Relaxed surfaces of OBe3Ti (P3)

Miller indices refer to the conventional cell with roughly a = 4.6 Å, c = 38.6 Å. A slab's termination, or an adsorbate's site, needn't be the most stable one. Unless it was free, the lattice is the bulk crystal's, which may come from another functional.

A (0001) slab (45 Be, 15 O and 15 Ti atoms, net moment 18.7 μB), relaxed in r2SCAN with the first 55 atoms held:
75
Lattice="4.6053 0 0 -2.3027 3.9883 0 0 0 52.1997" pbc="T T F"
Be 1.527 0 11.7
Be -0.763 1.322 11.7
Be 1.539 2.666 11.7
O 1.531 0 13.336
O -0.766 1.326 13.336
O 1.537 2.662 13.336
Be 0 0 13.899
Be 2.303 1.329 13.892
Be 0 2.659 13.893
O 0 0 15.533
O 2.303 1.329 15.529
O 0 2.659 15.529
Be 1.54 0.008 16.087
Be 3.829 1.33 16.087
Be 1.539 2.651 16.087
O -0.72 1.33 17.719
O 1.511 2.7 17.719
O -0.791 3.947 17.719
Be 0 0 18.257
Be 0 2.659 18.259
Ti 2.303 1.329 19.035
Be 0.001 1.319 20.536
Be -1.162 3.328 20.536
Be 1.16 3.33 20.536
Ti 2.303 1.329 21.814
Be 0 2.659 22.378
Ti 0 0 22.862
Be 2.303 0.005 24.196
Be 1.156 1.992 24.196
Be 3.45 1.991 24.196
Ti 0 0 25.583
Be 2.303 1.329 26.037
Ti 0 2.659 26.515
Be 1.151 0.664 27.895
Be 3.455 0.664 27.895
Be 2.303 2.659 27.895
Ti 0 2.659 29.283
Be 0 0 29.745
Ti 2.303 1.329 30.205
Be 0 1.329 31.596
Be -1.151 3.324 31.596
Be 1.151 3.324 31.596
Ti 2.303 1.329 32.981
Be 0 2.659 33.442
Ti 0 0 33.906
Be 2.303 0.001 35.294
Be 1.152 1.994 35.294
Be 3.454 1.994 35.294
Ti 0 0 36.678
Be 2.303 1.329 37.145
Ti 0 2.659 37.603
Be 1.152 0.665 38.991
Be 3.453 0.665 38.991
Be 2.303 2.658 38.991
Ti 0 2.659 40.396
Be 1.538 0 7.334
Be -0.769 1.332 7.334
Be 1.534 2.657 7.334
O 1.536 0 8.962
O -0.768 1.33 8.962
O 1.535 2.659 8.962
Be 0 0 9.499
Be 2.303 1.329 9.505
Be 0 2.659 9.505
O 0 0 11.143
O 2.303 1.329 11.148
O 0 2.659 11.148
Be 0 0 40.845
Ti 2.303 1.329 41.319
Be 0 1.317 42.697
Be -1.162 3.33 42.697
Be 1.162 3.33 42.697
Ti 2.303 1.329 44.045
Be 0 2.659 44.467
Ti 0 0 44.975

A (0001) slab (90 Be, 30 O and 30 Ti atoms, net moment 37.5 μB), relaxed in r2SCAN with the first 114 atoms held:
150
Lattice="4.6053 0 0 0 7.9767 0 0 0 53.6079" pbc="T T F"
Be 2.303 0.005 12.512
Be 1.156 1.992 12.512
Be 3.45 1.991 12.512
Be 0 3.994 12.512
Be 1.147 5.98 12.512
Be 3.459 5.98 12.512
Ti 0 0 13.898
Ti 2.303 3.988 13.898
Be 2.303 1.329 14.352
Be 0 5.318 14.352
Ti 0 2.659 14.83
Ti 2.303 6.647 14.83
Be 1.151 0.664 16.21
Be 3.455 0.664 16.21
Be 2.303 2.659 16.21
Be 1.152 4.653 16.21
Be 3.454 4.653 16.21
Be 0 6.648 16.21
Ti 0 2.659 17.598
Ti 2.303 6.647 17.598
Be 0 0 18.06
Be 2.303 3.988 18.06
Ti 2.303 1.329 18.52
Ti 0 5.318 18.52
Be 0 1.329 19.911
Be 1.151 3.324 19.911
Be 3.454 3.324 19.911
Be 2.303 5.318 19.911
Be 1.151 7.312 19.911
Be 3.454 7.312 19.911
Ti 2.303 1.329 21.296
Ti 0 5.318 21.296
Be 0 2.659 21.758
Be 2.303 6.647 21.758
Ti 0 0 22.221
Ti 2.303 3.988 22.221
Be 2.303 0.001 23.609
Be 1.152 1.994 23.609
Be 3.454 1.994 23.609
Be 0 3.989 23.609
Be 1.151 5.982 23.609
Be 3.454 5.982 23.609
Ti 0 0 24.994
Ti 2.303 3.988 24.994
Be 2.303 1.329 25.461
Be 0 5.318 25.461
Ti 0 2.659 25.918
Ti 2.303 6.647 25.918
Be 1.152 0.665 27.306
Be 3.453 0.665 27.306
Be 2.303 2.658 27.306
Be 1.151 4.653 27.306
Be 3.454 4.653 27.306
Be 0 6.647 27.306
Ti 0 2.659 28.712
Ti 2.303 6.647 28.712
Be 0 0 29.15
Be 2.303 3.988 29.15
Ti 2.303 1.329 29.609
Ti 0 5.318 29.609
Be 4.604 1.335 31
Be 1.147 3.32 31
Be 3.46 3.322 31
Be 2.301 5.324 31
Be 1.157 7.31 31
Be 3.449 7.308 31
Ti 2.303 1.329 32.501
Ti 0 5.318 32.501
Be 0 2.659 32.893
Be 2.303 6.647 32.893
Ti 0 0 33.165
Ti 2.303 3.988 33.165
Be 2.056 0.032 34.573
Be 3.55 1.765 34.573
Be 1.302 2.192 34.573
Be 4.359 4.02 34.573
Be 1.247 5.753 34.573
Be 3.605 6.18 34.573
O 3.821 1.37 36.173
O 1.509 2.624 36.173
O 3.881 3.983 36.173
O 1.518 5.358 36.173
O 3.811 6.612 36.173
O 1.579 7.971 36.173
Be 0 0 36.651
Be 2.303 3.988 36.651
Be 2.303 1.329 36.76
Be 0 2.659 36.765
Be 0 5.318 36.76
Be 2.303 6.647 36.765
O 0 0 38.331
O 2.303 3.988 38.331
O 2.303 1.329 38.38
O 0 2.659 38.383
O 0 5.318 38.38
O 2.303 6.647 38.383
Be 1.527 0 38.923
Be 3.842 1.322 38.923
Be 1.539 2.666 38.923
Be 3.829 3.988 38.923
Be 1.539 5.31 38.923
Be 3.842 6.655 38.923
O 1.531 0 40.559
O 3.84 1.326 40.559
O 1.537 2.662 40.559
O 3.834 3.989 40.559
O 1.537 5.314 40.559
O 3.84 6.651 40.559
Be 0 0 41.122
Be 2.303 1.329 41.115
Be 0 2.659 41.116
Be 2.303 3.988 41.122
Be 0 5.318 41.115
Be 2.303 6.647 41.116
Ti 0 5.321 7.642
Be 0 1.353 8.918
Be 1.121 3.351 8.889
Be 3.484 3.351 8.889
Be 2.303 5.325 8.885
Be 1.147 7.274 8.895
Be 3.458 7.274 8.895
Ti 2.303 1.328 10.146
Ti 0 5.318 10.171
Be 0 2.65 10.688
Be 2.303 6.661 10.705
Ti 0 0.024 11.098
Ti 2.303 3.971 11.134
O 0.008 0.005 42.766
O 2.31 1.329 42.765
O 0.008 2.654 42.762
O 2.297 3.981 42.756
O 4.594 5.318 42.75
O 2.297 6.654 42.753
Be 1.55 0.01 43.297
Be 3.832 1.33 43.295
Be 1.549 2.649 43.297
Be 3.844 4.012 43.342
Be 1.499 5.318 43.328
Be 3.843 6.623 43.342
O 3.781 3.898 44.947
O 1.597 5.318 44.92
O 3.781 6.738 44.947
O 3.923 1.33 44.967
O 1.511 2.708 44.981
O 1.512 7.927 44.981
Be 0.007 2.704 45.232
Be 2.306 4.038 45.18
Be 2.306 6.598 45.182
Be 0.007 7.931 45.23
Ti 2.374 1.329 46.293
